Relaxed structures from a DFT study of these cases:
- the reaction [C5H7O2]* + Mo(CO)6 → [C5H7O2]Mo(CO)5* + CO at a full inhibitor layer of acetylacetone (enol) (bound by Hacac → C5H7O2* + ½ H2; 3.3 per nm²), less one molecule per cell, on bare Mo(110)
- Mo(CO)6 adsorbed on a full inhibitor layer of acetylacetone (enol) (bound by Hacac → C5H7O2* + ½ H2; 3.3 per nm²), less one molecule per cell, on bare Mo(110)
- the reaction Mo(CO)6 → Mo(CO)5* + CO* at a full inhibitor layer of acetylacetone (enol) (bound by Hacac → C5H7O2* + ½ H2; 3.3 per nm²), less one molecule per cell, on bare Mo(110)
- the reaction [C5H7O2]* + Mo(CO)6 → [C5H7O2]Mo(CO)5* + CO at a full inhibitor layer of acetylacetone (enol) (bound by Hacac → C5H7O2* + ½ H2; 3.3 per nm²) on bare Mo(110)
- the reaction Mo(CO)6 → Mo(CO)5* + CO* at a full inhibitor layer of acetylacetone (enol) (bound by Hacac → C5H7O2* + ½ H2; 3.3 per nm²) on bare Mo(110)
- Mo(CO)6 adsorbed on a full inhibitor layer of acetylacetone (enol) (bound by Hacac → C5H7O2* + ½ H2; 3.3 per nm²) on bare Mo(110)

They can include metastable forms and reference structures, such as a clean host or a free molecule. Learned potentials proposed many of the starting structures, and made any amorphous part.

A slab (C25H35Mo88O10), relaxed in r2SCAN+rVV10 with the first 44 atoms held:
158
Lattice="12.9631 0 0 -6.1003 11.8623 0 0 0 25" pbc="T T F"
Mo 6.482 0 6
Mo 9.15 0.539 6
Mo 11.819 1.078 6
Mo 1.525 1.618 6
Mo 4.194 2.157 6
Mo 6.863 2.696 6
Mo 9.532 3.235 6
Mo -0.762 3.774 6
Mo 1.906 4.314 6
Mo 4.575 4.853 6
Mo 7.244 5.392 6
Mo -3.05 5.931 6
Mo -0.381 6.47 6
Mo 2.288 7.01 6
Mo 4.957 7.549 6
Mo 7.625 8.088 6
Mo -2.669 8.627 6
Mo 0 9.166 6
Mo 2.669 9.706 6
Mo 5.338 10.245 6
Mo -4.957 10.784 6
Mo -2.288 11.323 6
Mo 0 0 8.223
Mo 2.669 0.539 8.223
Mo 5.338 1.078 8.223
Mo 8.007 1.618 8.223
Mo 10.676 2.157 8.223
Mo 0.381 2.696 8.223
Mo 3.05 3.235 8.223
Mo 5.719 3.774 8.223
Mo 8.388 4.314 8.223
Mo -1.906 4.853 8.223
Mo 0.763 5.392 8.223
Mo 3.431 5.931 8.223
Mo 6.1 6.47 8.223
Mo 8.769 7.01 8.223
Mo -1.525 7.549 8.223
Mo 1.144 8.088 8.223
Mo 3.813 8.627 8.223
Mo 6.482 9.166 8.223
Mo -3.813 9.706 8.223
Mo -1.144 10.245 8.223
Mo 1.525 10.784 8.223
Mo 4.194 11.323 8.223
Mo 9.147 0.518 10.415
Mo 11.808 1.067 10.423
Mo 6.868 2.675 10.413
Mo 9.524 3.274 10.442
Mo -0.751 3.769 10.435
Mo 1.895 4.331 10.377
Mo 7.257 5.389 10.444
Mo 7.654 8.075 10.388
Mo -2.69 8.656 10.408
Mo 1.543 1.6 10.465
Mo 4.208 2.144 10.501
Mo 4.585 4.853 10.507
Mo -3.03 5.949 10.475
Mo -0.38 6.49 10.485
Mo 2.283 7.029 10.514
Mo 4.962 7.542 10.454
Mo -0.01 9.176 10.494
Mo 2.671 9.696 10.519
Mo 5.356 10.232 10.458
Mo -4.956 10.797 10.507
Mo -2.292 11.319 10.45
Mo 0.39 11.85 10.47
Mo 12.883 0.095 12.611
Mo 5.252 1.106 12.606
Mo 8.047 1.633 12.627
Mo 10.687 2.134 12.562
Mo 0.395 2.789 12.569
Mo 2.905 3.243 12.64
Mo 8.377 4.299 12.614
Mo 3.525 5.827 12.62
Mo 6.171 6.54 12.644
Mo 8.828 6.94 12.613
Mo -1.586 7.692 12.633
Mo 6.481 9.05 12.59
Mo 1.495 10.842 12.63
Mo 5.909 3.76 12.733
Mo 0.772 5.433 12.653
Mo 1.14 8.053 12.738
Mo 3.818 8.664 12.668
Mo -3.828 9.772 12.654
Mo -1.154 10.286 12.652
Mo 4.179 11.314 12.668
Mo 2.585 0.565 12.776
Mo -1.686 4.848 12.765
O 8.772 0.049 14.149
O 9.679 5.462 14.081
O 5.213 2.429 14.241
O -1.388 3.18 14.155
O 4.874 6.374 14.239
O 5.648 11.213 14.213
O 1.23 0.326 14.337
O 0.815 6.531 14.341
O 0.317 10.092 14.304
O 2.579 8.487 14.41
C 7.585 9.781 14.416
C 3.782 4.297 14.502
C 5.13 4.99 14.514
C 9.292 2.397 14.563
C 3.9 2.832 14.589
C -0.469 5.933 14.604
C -2.918 6.752 14.583
C 6.077 9.937 14.558
C 8.357 1.277 14.715
C 10.736 2.171 14.687
C -1.478 7.022 14.688
C -4.472 10.92 14.731
H 8.88 3.329 14.976
H 7.881 8.927 15.014
H 3.041 4.72 15.192
H -1.246 7.761 15.461
H 6.537 0.617 15.62
H 8.139 7.067 15.582
C 0.267 9.823 15.583
H -1.83 9.883 15.638
H 3.657 1.083 15.732
H -0.608 1.243 15.736
H 0.385 4.282 15.743
C 2.315 8.415 15.685
C 3.423 2.14 15.826
C 5.899 4.862 15.814
H 6.861 5.373 15.752
C 9.211 7.098 15.789
C 7.452 1.139 15.889
C 11.308 1.503 15.891
C -0.336 5.094 15.862
C 5.511 9.498 15.876
H 4.428 9.627 15.884
H 2.347 2.243 15.964
H 6.082 3.814 16.043
H 4.017 7.179 16.048
H 10.753 0.596 16.128
H -1.297 4.659 16.138
H 5.749 8.453 16.073
H -3.485 8.084 16.162
C 1.239 9.096 16.249
C -0.992 10.236 16.248
C -4.087 10.928 16.196
H 7.18 2.125 16.264
H -1.074 11.328 16.267
H -3.243 11.56 16.437
C 3.093 7.465 16.535
H 5.319 5.3 16.638
H 9.426 6.368 16.581
H -3.886 9.926 16.568
H 7.957 0.587 16.693
H 11.233 2.19 16.745
H 3.944 2.531 16.71
H -0.005 5.752 16.676
H 2.49 6.558 16.663
H 5.925 10.114 16.685
H -4.952 11.319 16.746
H 1.074 8.934 17.307
H -1.081 9.853 17.264
H 3.289 7.88 17.525

A slab (C31H35Mo89O16), relaxed in r2SCAN+rVV10 with the first 44 atoms held:
171
Lattice="12.9631 0 0 -6.1003 11.8623 0 0 0 30" pbc="T T F"
Mo 6.482 0 6
Mo 9.15 0.539 6
Mo 11.819 1.078 6
Mo 1.525 1.618 6
Mo 4.194 2.157 6
Mo 6.863 2.696 6
Mo 9.532 3.235 6
Mo -0.762 3.774 6
Mo 1.906 4.314 6
Mo 4.575 4.853 6
Mo 7.244 5.392 6
Mo -3.05 5.931 6
Mo -0.381 6.47 6
Mo 2.288 7.01 6
Mo 4.957 7.549 6
Mo 7.625 8.088 6
Mo -2.669 8.627 6
Mo 0 9.166 6
Mo 2.669 9.706 6
Mo 5.338 10.245 6
Mo -4.957 10.784 6
Mo -2.288 11.323 6
Mo 0 0 8.223
Mo 2.669 0.539 8.223
Mo 5.338 1.078 8.223
Mo 8.007 1.618 8.223
Mo 10.676 2.157 8.223
Mo 0.381 2.696 8.223
Mo 3.05 3.235 8.223
Mo 5.719 3.774 8.223
Mo 8.388 4.314 8.223
Mo -1.906 4.853 8.223
Mo 0.763 5.392 8.223
Mo 3.431 5.931 8.223
Mo 6.1 6.47 8.223
Mo 8.769 7.01 8.223
Mo -1.525 7.549 8.223
Mo 1.144 8.088 8.223
Mo 3.813 8.627 8.223
Mo 6.482 9.166 8.223
Mo -3.813 9.706 8.223
Mo -1.144 10.245 8.223
Mo 1.525 10.784 8.223
Mo 4.194 11.323 8.223
Mo 9.146 0.528 10.423
Mo 11.807 1.072 10.421
Mo 6.861 2.693 10.424
Mo -0.746 3.77 10.449
Mo 1.912 4.305 10.418
Mo 7.652 8.088 10.379
Mo -2.684 8.648 10.41
Mo -2.285 11.318 10.439
Mo 6.489 0.002 10.481
Mo 1.547 1.618 10.454
Mo 4.201 2.141 10.478
Mo 9.514 3.275 10.464
Mo 4.564 4.841 10.462
Mo 7.233 5.37 10.485
Mo -3.044 5.947 10.474
Mo -0.378 6.479 10.497
Mo 2.273 7.021 10.473
Mo 4.969 7.548 10.45
Mo -0.01 9.174 10.498
Mo 2.67 9.698 10.509
Mo 5.36 10.231 10.462
Mo -4.958 10.791 10.503
Mo 3.477 5.877 12.531
Mo 12.879 0.099 12.569
Mo 5.302 1.093 12.568
Mo 10.691 2.143 12.568
Mo 0.421 2.79 12.562
Mo 8.38 4.289 12.62
Mo 6.196 6.572 12.59
Mo 8.819 6.935 12.634
Mo -1.614 7.701 12.632
Mo 3.827 8.645 12.642
Mo -3.828 9.771 12.633
Mo 1.514 10.827 12.629
Mo 2.647 0.531 12.742
Mo 8.012 1.641 12.665
Mo 3.008 3.165 12.655
Mo 0.781 5.419 12.667
Mo 6.506 9.039 12.66
Mo -1.121 10.249 12.658
Mo 4.187 11.301 12.67
Mo 5.707 3.738 12.769
Mo -1.714 4.839 12.78
Mo 1.163 8.029 12.771
O 5.001 5.606 14.004
O 8.8 0.035 14.141
O 9.663 5.483 14.1
O -1.378 3.171 14.17
O 0.473 9.817 14.246
O 5.698 11.205 14.183
O 1.229 0.442 14.254
O 0.794 6.513 14.361
O 2.724 8.339 14.393
C 7.693 9.878 14.459
C 9.304 2.383 14.583
C -0.503 5.935 14.608
C -2.93 6.78 14.594
C 6.204 9.986 14.625
C -4.364 11.063 14.622
C 8.389 1.251 14.736
C 10.75 2.166 14.699
H 3.174 4.342 14.693
C -1.492 7.042 14.687
C 5.319 4.434 14.764
C 4.05 3.677 14.852
H 8.89 3.307 15.011
H 8.046 9.074 15.093
H -1.247 7.766 15.466
H 1.691 2.615 15.552
H 6.993 5.396 15.64
H 8.131 7.158 15.583
C 0.444 9.626 15.561
H -1.634 9.787 15.554
H 6.645 0.468 15.667
H -0.595 1.214 15.732
C 2.496 8.25 15.671
H 0.256 4.27 15.784
C 9.202 7.147 15.797
C 7.516 1.07 15.919
C 11.323 1.478 15.892
C 6.174 4.746 15.949
C -0.42 5.117 15.881
H 4.553 9.635 15.943
H 3.172 0.022 16.02
C 3.793 2.795 15.955
H 4.29 7.14 15.965
C 5.644 9.598 15.96
C -3.756 11.175 15.996
H 10.762 0.574 16.123
H -1.405 4.736 16.156
H -3.463 8.12 16.185
H 5.964 8.595 16.242
C 1.413 8.916 16.244
C -0.804 10.095 16.199
H -0.853 11.187 16.243
H 7.152 2.028 16.277
C 2.365 2.682 16.409
H 6.596 3.837 16.364
H 2.807 6.321 16.449
C 3.327 7.288 16.448
H -3.414 10.218 16.377
O 4.715 2.237 16.598
H 9.385 6.405 16.585
H 8.071 0.577 16.727
H 5.602 5.24 16.746
H -0.064 5.771 16.688
H 5.991 10.299 16.73
H -4.537 11.535 16.675
H 11.253 2.156 16.752
H 2.106 3.582 16.974
H 2.222 1.824 17.059
H -0.94 9.7 17.205
H 1.26 8.792 17.309
H 3.463 7.599 17.484
C 6.099 0.222 18.746
Mo 4.918 1.877 18.841
O 0.684 11.167 18.842
C 6.635 2.993 18.855
O 7.618 3.574 18.971
C 3.297 0.659 19.062
C 3.813 3.566 19.191
O -3.673 11.808 19.297
O 3.231 4.515 19.464
C 5.131 1.734 20.785
O 4.721 9.26 21.115
O 5.244 1.654 21.929
C 5.043 9.462 22.175

A slab (C30H35Mo89O15), relaxed in r2SCAN+rVV10 with the first 44 atoms held:
169
Lattice="12.9631 0 0 -6.1003 11.8623 0 0 0 30" pbc="T T F"
Mo 6.482 0 6
Mo 9.15 0.539 6
Mo 11.819 1.078 6
Mo 1.525 1.618 6
Mo 4.194 2.157 6
Mo 6.863 2.696 6
Mo 9.532 3.235 6
Mo -0.762 3.774 6
Mo 1.906 4.314 6
Mo 4.575 4.853 6
Mo 7.244 5.392 6
Mo -3.05 5.931 6
Mo -0.381 6.47 6
Mo 2.288 7.01 6
Mo 4.957 7.549 6
Mo 7.625 8.088 6
Mo -2.669 8.627 6
Mo 0 9.166 6
Mo 2.669 9.706 6
Mo 5.338 10.245 6
Mo -4.957 10.784 6
Mo -2.288 11.323 6
Mo 0 0 8.223
Mo 2.669 0.539 8.223
Mo 5.338 1.078 8.223
Mo 8.007 1.618 8.223
Mo 10.676 2.157 8.223
Mo 0.381 2.696 8.223
Mo 3.05 3.235 8.223
Mo 5.719 3.774 8.223
Mo 8.388 4.314 8.223
Mo -1.906 4.853 8.223
Mo 0.763 5.392 8.223
Mo 3.431 5.931 8.223
Mo 6.1 6.47 8.223
Mo 8.769 7.01 8.223
Mo -1.525 7.549 8.223
Mo 1.144 8.088 8.223
Mo 3.813 8.627 8.223
Mo 6.482 9.166 8.223
Mo -3.813 9.706 8.223
Mo -1.144 10.245 8.223
Mo 1.525 10.784 8.223
Mo 4.194 11.323 8.223
Mo 9.146 0.527 10.423
Mo 11.806 1.072 10.421
Mo 6.861 2.693 10.424
Mo -0.746 3.771 10.449
Mo 1.912 4.306 10.417
Mo 7.652 8.087 10.379
Mo -2.684 8.648 10.41
Mo -2.285 11.319 10.439
Mo 6.489 0.002 10.481
Mo 1.547 1.618 10.454
Mo 4.201 2.141 10.478
Mo 9.515 3.275 10.464
Mo 4.564 4.841 10.462
Mo 7.233 5.369 10.484
Mo -3.044 5.947 10.474
Mo -0.378 6.479 10.498
Mo 2.274 7.021 10.473
Mo 4.969 7.548 10.45
Mo -0.01 9.174 10.497
Mo 2.67 9.698 10.51
Mo 5.36 10.23 10.463
Mo -4.958 10.791 10.502
Mo 3.477 5.876 12.532
Mo 12.879 0.099 12.569
Mo 5.301 1.093 12.568
Mo 10.691 2.143 12.567
Mo 0.42 2.789 12.562
Mo 8.38 4.289 12.621
Mo 6.195 6.57 12.589
Mo 8.82 6.935 12.634
Mo -1.614 7.7 12.631
Mo 3.827 8.645 12.644
Mo -3.828 9.771 12.633
Mo 1.514 10.826 12.629
Mo 2.646 0.531 12.742
Mo 8.011 1.641 12.663
Mo 3.008 3.165 12.657
Mo 0.78 5.418 12.668
Mo 6.505 9.038 12.659
Mo -1.121 10.249 12.658
Mo 4.187 11.301 12.671
Mo 5.707 3.737 12.768
Mo -1.715 4.839 12.78
Mo 1.163 8.029 12.772
O 5.002 5.602 14.005
O 8.798 0.035 14.142
O 9.663 5.483 14.101
O -1.381 3.171 14.171
O 0.471 9.818 14.246
O 5.697 11.206 14.184
O 1.228 0.442 14.253
O 0.794 6.513 14.362
O 2.724 8.34 14.396
C 7.692 9.878 14.457
C 9.3 2.384 14.582
C -0.503 5.936 14.609
C -2.93 6.78 14.594
C 6.203 9.986 14.625
C -4.365 11.063 14.622
C 8.386 1.251 14.735
C 10.746 2.167 14.699
H 3.172 4.346 14.697
C -1.492 7.043 14.687
C 5.317 4.429 14.765
C 4.046 3.677 14.855
H 8.885 3.309 15.008
H 8.045 9.074 15.091
H -1.247 7.767 15.465
H -1.635 9.793 15.549
H 1.685 2.618 15.552
H 6.999 5.38 15.639
H 8.131 7.157 15.582
C 0.442 9.628 15.561
H 6.641 0.467 15.66
H -0.599 1.216 15.735
C 2.495 8.253 15.673
H 0.255 4.27 15.785
C 9.202 7.148 15.797
C 7.509 1.071 15.915
C 11.318 1.48 15.893
C 6.172 4.741 15.95
C -0.42 5.117 15.882
H 4.552 9.634 15.941
H 3.169 0.023 16.022
C 3.786 2.793 15.957
H 4.284 7.134 15.964
C 5.642 9.594 15.959
C -3.758 11.175 15.996
H 10.757 0.576 16.123
H -1.405 4.736 16.157
H -3.465 8.122 16.183
H 5.96 8.59 16.237
C 1.412 8.919 16.245
C -0.807 10.095 16.198
H -0.854 11.188 16.25
H 7.143 2.029 16.27
C 2.358 2.683 16.409
H 6.583 3.831 16.373
H -3.416 10.218 16.378
H 2.799 6.328 16.468
C 3.325 7.292 16.453
O 4.706 2.232 16.6
H 9.385 6.407 16.585
H 8.061 0.581 16.727
H 5.603 5.246 16.742
H -0.064 5.771 16.689
H 5.991 10.292 16.731
H -4.54 11.534 16.674
H 11.247 2.158 16.753
H 2.1 3.583 16.975
H 2.214 1.825 17.059
H -0.946 9.695 17.201
H 1.259 8.797 17.31
H 3.471 7.61 17.485
C 6.094 0.222 18.745
Mo 4.911 1.873 18.844
O 0.681 11.167 18.841
C 6.625 2.993 18.863
O 7.606 3.575 18.983
C 3.29 0.653 19.065
C 3.8 3.558 19.197
O -3.679 11.803 19.302
O 3.215 4.505 19.474
C 5.128 1.727 20.787
O 5.245 1.644 21.931

A slab (C26H28Mo89O14), relaxed in r2SCAN+rVV10 with the first 44 atoms held:
157
Lattice="12.9631 0 0 -6.1003 11.8623 0 0 0 30" pbc="T T F"
Mo 6.482 0 6
Mo 9.15 0.539 6
Mo 11.819 1.078 6
Mo 1.525 1.618 6
Mo 4.194 2.157 6
Mo 6.863 2.696 6
Mo 9.532 3.235 6
Mo -0.762 3.774 6
Mo 1.906 4.314 6
Mo 4.575 4.853 6
Mo 7.244 5.392 6
Mo -3.05 5.931 6
Mo -0.381 6.47 6
Mo 2.288 7.01 6
Mo 4.957 7.549 6
Mo 7.625 8.088 6
Mo -2.669 8.627 6
Mo 0 9.166 6
Mo 2.669 9.706 6
Mo 5.338 10.245 6
Mo -4.957 10.784 6
Mo -2.288 11.323 6
Mo 0 0 8.223
Mo 2.669 0.539 8.223
Mo 5.338 1.078 8.223
Mo 8.007 1.618 8.223
Mo 10.676 2.157 8.223
Mo 0.381 2.696 8.223
Mo 3.05 3.235 8.223
Mo 5.719 3.774 8.223
Mo 8.388 4.314 8.223
Mo -1.906 4.853 8.223
Mo 0.763 5.392 8.223
Mo 3.431 5.931 8.223
Mo 6.1 6.47 8.223
Mo 8.769 7.01 8.223
Mo -1.525 7.549 8.223
Mo 1.144 8.088 8.223
Mo 3.813 8.627 8.223
Mo 6.482 9.166 8.223
Mo -3.813 9.706 8.223
Mo -1.144 10.245 8.223
Mo 1.525 10.784 8.223
Mo 4.194 11.323 8.223
Mo 9.157 0.518 10.421
Mo 11.817 1.07 10.439
Mo 6.864 2.675 10.431
Mo -0.75 3.768 10.443
Mo 1.894 4.338 10.386
Mo 7.629 8.068 10.422
Mo -2.693 8.633 10.39
Mo 1.555 1.608 10.461
Mo 4.215 2.156 10.503
Mo 9.526 3.267 10.45
Mo 4.583 4.858 10.51
Mo 7.258 5.387 10.452
Mo -3.037 5.943 10.491
Mo -0.389 6.485 10.501
Mo 2.269 7.008 10.46
Mo 4.967 7.545 10.464
Mo -0.01 9.164 10.473
Mo 2.674 9.702 10.483
Mo 5.362 10.253 10.452
Mo -4.961 10.805 10.501
Mo -2.269 11.321 10.451
Mo 0.402 11.856 10.461
Mo 3.746 8.593 12.532
Mo 0.014 0.071 12.619
Mo 8.059 1.615 12.646
Mo 10.693 2.114 12.576
Mo 0.402 2.79 12.58
Mo 2.904 3.262 12.649
Mo 8.361 4.304 12.608
Mo 3.467 5.887 12.641
Mo 8.818 6.95 12.646
Mo -3.807 9.745 12.593
Mo -1.135 10.329 12.599
Mo 1.472 10.764 12.614
Mo 2.61 0.571 12.74
Mo 5.262 1.092 12.655
Mo 5.894 3.767 12.733
Mo 0.751 5.452 12.669
Mo 6.127 6.503 12.699
Mo -1.607 7.719 12.654
Mo 1.144 8.118 12.689
Mo 6.522 9.079 12.652
Mo 4.195 11.314 12.666
Mo -1.691 4.834 12.777
O 9.688 5.444 14.081
O 5.791 10.867 14.058
O 2.65 11.846 14.13
O -1.393 3.126 14.202
O 5.172 2.469 14.27
O 4.795 6.481 14.275
O 0.836 6.623 14.324
O 1.419 0.202 14.394
C 3.775 4.377 14.479
C 5.108 5.107 14.524
C 9.31 2.3 14.628
C 3.871 2.91 14.619
C -0.421 5.98 14.62
C -2.918 6.705 14.645
C 7.788 9.685 14.628
C -4.185 10.774 14.608
C 8.353 1.199 14.733
C 10.757 2.074 14.697
C -1.485 7.016 14.708
C 6.334 9.746 14.692
H 8.919 3.239 15.039
H 3.035 4.824 15.156
H 8.145 8.826 15.173
H -1.268 7.802 15.442
H 4.478 9.123 15.533
H -2.265 11.304 15.453
H 6.601 0.339 15.591
H 12.416 1.049 15.591
H 0.502 4.341 15.715
H 8.156 6.934 15.694
O 1.799 9.2 15.709
C -3.134 10.685 15.692
C 11.375 1.296 15.809
C 5.853 4.967 15.834
H 6.795 5.514 15.81
C 5.528 9.215 15.83
H -2.772 9.659 15.768
C 7.406 1.025 15.869
H 3.397 1.236 15.889
C 3.347 2.318 15.894
C -0.238 5.13 15.863
C 9.229 6.944 15.893
H 10.822 0.372 15.98
H 2.304 2.603 16.041
H 6.074 3.919 16.036
H 6.958 1.977 16.147
H 5.875 8.222 16.116
H -1.18 4.664 16.153
H -3.467 7.877 16.382
H 9.451 6.133 16.598
H 7.933 0.621 16.744
H 11.338 1.888 16.732
H 3.936 2.686 16.745
H 5.236 5.36 16.653
H 0.098 5.78 16.681
H 5.587 9.879 16.703
H -3.539 10.993 16.666
C 1.439 9.299 16.787
O 5.146 0.121 18.15
C -0.263 11.102 18.37
O -1.589 7.579 18.514
C -0.675 8.259 18.593
Mo 0.957 9.494 18.77
C 2.586 10.735 18.934
O 3.499 11.418 19.003
C 2.149 7.861 19.133
O 2.808 6.945 19.307
C 0.601 9.696 20.784
O 0.422 9.807 21.906

A slab (C26H28Mo89O14), relaxed in r2SCAN+rVV10 with the first 44 atoms held:
157
Lattice="12.9631 0 0 -6.1003 11.8623 0 0 0 30" pbc="T T F"
Mo 6.482 0 6
Mo 9.15 0.539 6
Mo 11.819 1.078 6
Mo 1.525 1.618 6
Mo 4.194 2.157 6
Mo 6.863 2.696 6
Mo 9.532 3.235 6
Mo -0.762 3.774 6
Mo 1.906 4.314 6
Mo 4.575 4.853 6
Mo 7.244 5.392 6
Mo -3.05 5.931 6
Mo -0.381 6.47 6
Mo 2.288 7.01 6
Mo 4.957 7.549 6
Mo 7.625 8.088 6
Mo -2.669 8.627 6
Mo 0 9.166 6
Mo 2.669 9.706 6
Mo 5.338 10.245 6
Mo -4.957 10.784 6
Mo -2.288 11.323 6
Mo 0 0 8.223
Mo 2.669 0.539 8.223
Mo 5.338 1.078 8.223
Mo 8.007 1.618 8.223
Mo 10.676 2.157 8.223
Mo 0.381 2.696 8.223
Mo 3.05 3.235 8.223
Mo 5.719 3.774 8.223
Mo 8.388 4.314 8.223
Mo -1.906 4.853 8.223
Mo 0.763 5.392 8.223
Mo 3.431 5.931 8.223
Mo 6.1 6.47 8.223
Mo 8.769 7.01 8.223
Mo -1.525 7.549 8.223
Mo 1.144 8.088 8.223
Mo 3.813 8.627 8.223
Mo 6.482 9.166 8.223
Mo -3.813 9.706 8.223
Mo -1.144 10.245 8.223
Mo 1.525 10.784 8.223
Mo 4.194 11.323 8.223
Mo 9.155 0.517 10.421
Mo 11.815 1.069 10.437
Mo 6.863 2.674 10.43
Mo 9.524 3.267 10.45
Mo -0.749 3.768 10.443
Mo 1.894 4.339 10.386
Mo 7.631 8.069 10.418
Mo -2.691 8.634 10.391
Mo 1.555 1.607 10.46
Mo 4.214 2.156 10.503
Mo 4.584 4.857 10.508
Mo 7.258 5.387 10.45
Mo -3.037 5.942 10.487
Mo -0.388 6.484 10.497
Mo 2.27 7.011 10.463
Mo 4.967 7.544 10.46
Mo -0.007 9.166 10.474
Mo 2.674 9.704 10.488
Mo 5.36 10.252 10.457
Mo -4.959 10.805 10.501
Mo -2.267 11.321 10.452
Mo 0.402 11.859 10.459
Mo 3.741 8.596 12.55
Mo 0.002 0.077 12.617
Mo 10.693 2.115 12.57
Mo 0.4 2.793 12.578
Mo 2.901 3.265 12.647
Mo 8.362 4.302 12.607
Mo 3.468 5.893 12.642
Mo 8.825 6.946 12.641
Mo -1.602 7.715 12.646
Mo 6.518 9.076 12.641
Mo -3.809 9.745 12.59
Mo -1.13 10.325 12.604
Mo 1.477 10.768 12.625
Mo 2.605 0.566 12.743
Mo 5.261 1.092 12.65
Mo 8.06 1.615 12.651
Mo 5.892 3.766 12.729
Mo 0.753 5.46 12.671
Mo 6.13 6.51 12.689
Mo 1.152 8.119 12.687
Mo 4.189 11.313 12.674
Mo -1.695 4.844 12.772
O 9.684 5.446 14.084
O 5.777 10.898 14.073
O 8.735 0.007 14.155
O -1.377 3.136 14.182
O 5.157 2.469 14.262
O 4.809 6.48 14.27
O 0.835 6.634 14.33
O 1.398 0.219 14.39
C 3.775 4.383 14.477
C 5.112 5.103 14.517
C 9.327 2.323 14.62
C 3.86 2.917 14.618
C -0.423 5.986 14.616
C -2.921 6.706 14.647
C 7.773 9.693 14.6
C -4.206 10.792 14.6
C 8.359 1.235 14.743
C 10.771 2.09 14.69
C -1.49 7.019 14.708
C 6.317 9.756 14.672
H 8.944 3.269 15.022
H 3.035 4.834 15.148
H 8.132 8.836 15.149
H -1.277 7.8 15.445
H -2.311 11.336 15.481
H 6.527 0.541 15.608
H -0.53 1.077 15.588
H 4.467 9.177 15.561
H 0.487 4.322 15.684
H 8.156 6.948 15.703
C -3.171 10.7 15.696
C 11.393 1.324 15.807
C 5.876 4.954 15.816
C -0.239 5.121 15.848
H 6.832 5.474 15.77
C 5.532 9.22 15.824
H -2.792 9.68 15.757
O -0.013 9.987 15.812
C 7.408 1.121 15.884
H 3.362 1.251 15.891
C 3.336 2.334 15.897
C 9.23 6.953 15.896
H 10.842 0.402 15.991
H 6.071 3.903 16.019
H 2.3 2.639 16.051
H -1.185 4.666 16.146
H 5.85 8.206 16.065
H 7.08 2.114 16.19
H -3.46 7.89 16.378
H 5.284 5.368 16.642
H 9.451 6.145 16.606
H 7.9 0.643 16.742
H 11.359 1.928 16.723
H 3.936 2.694 16.743
H 0.115 5.756 16.669
H 5.647 9.856 16.71
H -3.596 10.982 16.669
C 0.484 9.589 16.76
O 2.983 6.681 16.919
C 2.364 7.464 17.467
C 2.859 10.203 18.343
O 3.715 10.957 18.274
Mo 1.291 8.889 18.505
C -0.334 7.645 18.698
O -1.262 6.988 18.817
C 0.254 10.333 19.526
O -0.327 11.144 20.081
C 2.062 8.168 20.27
O 2.484 7.768 21.252
